Relaxed point defects in FeCo4Ni4 (I4/mmm)

Each is one defect in a periodic cell, named by the atoms that it adds and removes. Nearby atoms may have rearranged, and its site needn't be the most stable one. Unless it was free, the lattice is the bulk crystal's, which may come from another functional.

One Fe vacancy (Co48Fe11Ni48, net moment 154 μB), relaxed in r2SCAN:
107
Lattice="4.9599 -7.4398 0 4.9599 7.4398 0 3.7199 1.24 15.7727" pbc="T T T"
Fe 4.96 -5.112 0
Fe 2.472 -2.468 0
Fe 4.96 -2.498 0
Fe 7.448 -2.468 0
Fe 2.354 0 0
Fe 4.96 0 0
Fe 7.565 0 0
Fe 2.472 2.468 0
Fe 4.96 2.498 0
Fe 7.448 2.468 0
Fe 4.96 5.112 0
Ni 3.724 -3.731 1.783
Ni 6.195 -3.731 1.783
Ni 3.714 -1.237 1.785
Ni 6.206 -1.237 1.785
Ni 8.686 -1.231 1.818
Ni 1.233 1.231 1.818
Ni 3.714 1.237 1.785
Ni 6.206 1.237 1.785
Ni 8.686 1.231 1.819
Ni 3.724 3.731 1.783
Ni 6.195 3.731 1.783
Ni 6.193 6.209 1.818
Co 4.96 -2.476 3.532
Co 7.441 -2.479 3.534
Co 4.96 0 3.539
Co 9.92 0 3.546
Co 2.479 2.48 3.533
Co 4.96 2.476 3.533
Co 7.441 2.48 3.533
Co 7.439 4.96 3.533
Co 4.96 -4.954 3.552
Co 2.485 0 3.551
Co 7.435 0 3.552
Co 4.96 4.955 3.552
Co 6.201 -6.199 5.278
Co 6.202 -3.717 5.273
Co 3.721 -1.242 5.275
Co 6.198 -1.242 5.275
Co 8.679 -1.241 5.278
Co 3.721 1.242 5.276
Co 6.199 1.242 5.275
Co 8.679 1.241 5.278
Co 3.718 3.717 5.273
Co 6.202 3.717 5.273
Co 8.678 3.722 5.274
Co 6.202 6.199 5.278
Ni 7.44 -4.959 7.007
Ni 4.96 -2.48 7.007
Ni 7.439 -2.481 7.006
Ni 2.481 0 7.007
Ni 4.96 0 7.007
Ni 7.439 0 7.006
Ni 9.92 0 7.006
Ni 4.96 2.481 7.007
Ni 7.439 2.481 7.007
Ni 9.92 2.481 7.006
Ni 4.96 4.958 7.005
Ni 7.44 4.959 7.006
Ni 6.199 -3.719 8.766
Ni 8.68 -3.718 8.768
Ni 3.72 -1.241 8.767
Ni 6.201 -1.241 8.766
Ni 8.68 -1.241 8.765
Ni 3.72 1.24 8.767
Ni 6.201 1.24 8.766
Ni 8.68 1.24 8.766
Ni 11.159 1.24 8.766
Ni 6.2 3.721 8.766
Ni 8.68 3.72 8.766
Ni 6.199 6.199 8.766
Co 7.438 -4.959 10.495
Co 4.962 -2.482 10.499
Co 7.438 -2.477 10.5
Co 9.922 -2.477 10.5
Co 4.961 -0.001 10.494
Co 7.441 -0.002 10.497
Co 9.918 -0.002 10.497
Co 4.961 2.481 10.494
Co 7.441 2.482 10.498
Co 9.918 2.482 10.498
Co 7.438 4.957 10.5
Co 7.438 7.439 10.494
Co 6.201 -3.72 12.239
Co 8.68 -3.715 12.221
Co 6.199 -1.24 12.239
Co 8.68 -1.236 12.24
Co 11.161 -1.24 12.239
Co 3.72 1.24 12.227
Co 6.205 1.24 12.221
Co 8.68 1.24 12.234
Co 11.155 1.24 12.221
Co 6.199 3.719 12.239
Co 8.68 3.716 12.24
Co 8.68 6.194 12.221
Ni 7.446 -4.969 13.954
Ni 7.444 -2.491 13.989
Ni 9.915 -2.491 13.989
Ni 4.954 0.009 13.954
Ni 7.434 0.003 13.987
Ni 9.926 0.003 13.988
Ni 12.406 0.009 13.955
Ni 4.953 2.471 13.954
Ni 7.434 2.477 13.987
Ni 9.926 2.477 13.988
Ni 7.444 4.97 13.989
Ni 9.915 4.971 13.989

One Co vacancy (Co47Fe12Ni48, net moment 154.9 μB), relaxed in r2SCAN:
107
Lattice="4.9599 -7.4398 0 4.9599 7.4398 0 3.7199 1.24 15.7727" pbc="T T T"
Fe 4.96 -4.963 0.008
Fe 2.474 -2.475 0.017
Fe 4.96 -2.479 0.006
Fe 7.445 -2.475 0.017
Fe 2.478 0 0.009
Fe 4.96 0 0.005
Fe 7.442 0 0.009
Fe 9.92 0 0.019
Fe 2.474 2.475 0.017
Fe 4.96 2.48 0.007
Fe 7.445 2.475 0.017
Fe 4.96 4.963 0.008
Ni 3.721 -3.718 1.81
Ni 6.198 -3.718 1.809
Ni 3.723 -1.239 1.812
Ni 6.197 -1.239 1.812
Ni 8.688 -1.231 1.816
Ni 1.232 1.23 1.816
Ni 3.723 1.238 1.812
Ni 6.197 1.238 1.812
Ni 8.688 1.231 1.816
Ni 3.721 3.719 1.81
Ni 6.198 3.718 1.81
Ni 6.192 6.209 1.816
Co 4.96 -4.995 3.54
Co 4.96 -2.5 3.55
Co 7.45 -2.472 3.541
Co 2.447 0 3.543
Co 7.473 0 3.543
Co 2.469 2.472 3.541
Co 4.96 2.5 3.55
Co 7.45 2.472 3.541
Co 4.96 4.996 3.54
Co 7.429 4.968 3.541
Co 4.96 0 3.554
Co 6.18 -6.22 5.263
Co 6.203 -3.726 5.275
Co 3.716 -1.245 5.273
Co 6.204 -1.245 5.273
Co 8.7 -1.22 5.263
Co 3.716 1.245 5.273
Co 6.204 1.245 5.273
Co 8.7 1.22 5.263
Co 3.717 3.726 5.275
Co 6.203 3.726 5.275
Co 8.677 3.714 5.275
Co 6.18 6.22 5.263
Ni 7.433 -4.966 6.996
Ni 4.96 -2.481 6.999
Ni 7.447 -2.474 6.996
Ni 2.475 0 7.002
Ni 4.96 0 6.998
Ni 7.445 0 7.002
Ni 9.92 0 7.013
Ni 4.96 2.481 6.999
Ni 7.446 2.474 6.996
Ni 9.92 2.473 7.005
Ni 4.96 4.967 7.004
Ni 7.433 4.966 6.996
Ni 6.199 -3.721 8.759
Ni 8.68 -3.719 8.759
Ni 3.72 -1.24 8.759
Ni 6.2 -1.24 8.759
Ni 8.679 -1.241 8.766
Ni 3.72 1.24 8.759
Ni 6.2 1.24 8.759
Ni 8.679 1.241 8.766
Ni 11.16 1.241 8.766
Ni 6.2 3.721 8.759
Ni 8.68 3.719 8.759
Ni 6.2 6.199 8.766
Co 7.441 -4.959 10.491
Co 4.96 -2.48 10.49
Co 7.439 -2.48 10.492
Co 9.92 -2.481 10.492
Co 4.959 0 10.49
Co 7.439 0 10.492
Co 9.919 0 10.496
Co 4.959 2.481 10.49
Co 7.439 2.481 10.492
Co 9.919 2.481 10.492
Co 7.441 4.959 10.491
Co 7.441 7.44 10.491
Co 6.201 -3.719 12.227
Co 8.679 -3.72 12.229
Co 6.199 -1.24 12.227
Co 8.68 -1.241 12.229
Co 11.16 -1.241 12.228
Co 3.721 1.24 12.225
Co 6.198 1.24 12.226
Co 8.68 1.24 12.229
Co 11.161 1.24 12.227
Co 6.2 3.719 12.227
Co 8.679 3.721 12.228
Co 8.681 6.199 12.228
Ni 7.44 -4.96 13.974
Ni 7.439 -2.48 13.978
Ni 9.921 -2.48 13.978
Ni 4.959 0 13.974
Ni 7.438 0 13.976
Ni 9.921 0 13.976
Ni 12.4 0 13.974
Ni 4.959 2.48 13.974
Ni 7.438 2.48 13.976
Ni 9.921 2.48 13.976
Ni 7.439 4.96 13.978
Ni 9.921 4.96 13.978

One Ni vacancy (Co48Fe12Ni47, net moment 156.1 μB), relaxed in r2SCAN:
107
Lattice="4.9599 -7.4398 0 4.9599 7.4398 0 3.7199 1.24 15.7727" pbc="T T T"
Fe 4.96 -4.959 0.003
Fe 2.48 -2.48 0.001
Fe 4.96 -2.481 0.003
Fe 7.44 -2.481 0.002
Fe 2.479 0 0
Fe 4.96 0.001 0.003
Fe 7.441 0.001 0.001
Fe 2.48 2.48 0.001
Fe 4.96 2.481 0.002
Fe 7.44 2.481 0.001
Fe 4.96 4.959 0.002
Ni 3.719 -3.721 1.812
Ni 6.201 -3.721 1.812
Ni 3.718 -1.24 1.809
Ni 6.202 -1.24 1.81
Ni 8.681 -1.239 1.806
Ni 1.239 1.239 1.806
Ni 3.718 1.24 1.81
Ni 6.202 1.24 1.809
Ni 8.681 1.239 1.806
Ni 3.719 3.721 1.812
Ni 6.201 3.721 1.811
Ni 6.199 6.201 1.806
Co 4.96 -4.964 3.558
Co 4.96 -2.483 3.553
Co 7.448 -2.472 3.566
Co 2.476 0 3.556
Co 4.96 0 3.553
Co 7.444 0 3.557
Co 9.92 0 3.559
Co 2.471 2.472 3.566
Co 4.96 2.483 3.553
Co 7.448 2.472 3.566
Co 4.96 4.964 3.558
Co 7.431 4.968 3.566
Co 6.18 -6.22 5.318
Co 6.2 -3.719 5.287
Co 3.724 -1.242 5.282
Co 6.197 -1.242 5.282
Co 8.7 -1.221 5.318
Co 3.724 1.242 5.282
Co 6.196 1.242 5.282
Co 8.699 1.22 5.317
Co 3.72 3.718 5.287
Co 6.2 3.718 5.287
Co 8.68 3.721 5.287
Co 6.181 6.219 5.317
Ni 7.433 -4.966 7.008
Ni 4.96 -2.48 7.012
Ni 7.447 -2.474 7.008
Ni 2.481 0 7.009
Ni 4.96 0 7.01
Ni 7.439 0 7.009
Ni 4.96 2.48 7.013
Ni 7.447 2.474 7.008
Ni 9.92 2.475 7.009
Ni 4.96 4.965 7.01
Ni 7.433 4.966 7.008
Ni 8.691 -1.229 8.731
Ni 8.69 1.229 8.731
Ni 11.149 1.229 8.731
Ni 6.189 6.211 8.731
Ni 6.2 -3.723 8.759
Ni 8.68 -3.717 8.759
Ni 3.714 -1.238 8.762
Ni 6.206 -1.238 8.762
Ni 3.714 1.238 8.762
Ni 6.206 1.238 8.762
Ni 6.2 3.723 8.759
Ni 8.68 3.717 8.759
Co 7.432 -4.966 10.479
Co 4.96 -2.481 10.485
Co 7.448 -2.473 10.479
Co 9.92 -2.473 10.482
Co 4.96 0 10.485
Co 7.447 0 10.482
Co 9.92 0 10.458
Co 4.96 2.481 10.486
Co 7.447 2.474 10.479
Co 9.92 2.473 10.482
Co 7.432 4.966 10.479
Co 7.433 7.44 10.482
Co 6.202 -3.719 12.213
Co 8.677 -3.721 12.214
Co 6.202 -1.241 12.216
Co 8.683 -1.237 12.22
Co 11.157 -1.238 12.22
Co 3.719 1.24 12.216
Co 6.202 1.24 12.216
Co 8.683 1.238 12.22
Co 11.157 1.238 12.22
Co 6.203 3.719 12.213
Co 8.677 3.721 12.214
Co 8.678 6.199 12.216
Ni 7.44 -4.96 13.965
Ni 7.44 -2.48 13.966
Ni 9.92 -2.481 13.967
Ni 4.96 0 13.964
Ni 7.44 0 13.968
Ni 9.92 0 13.971
Ni 12.4 0 13.966
Ni 4.96 2.481 13.964
Ni 7.44 2.48 13.966
Ni 9.92 2.481 13.967
Ni 7.44 4.96 13.966
Ni 9.92 4.96 13.966
Fe 3.72 1.24 15.77
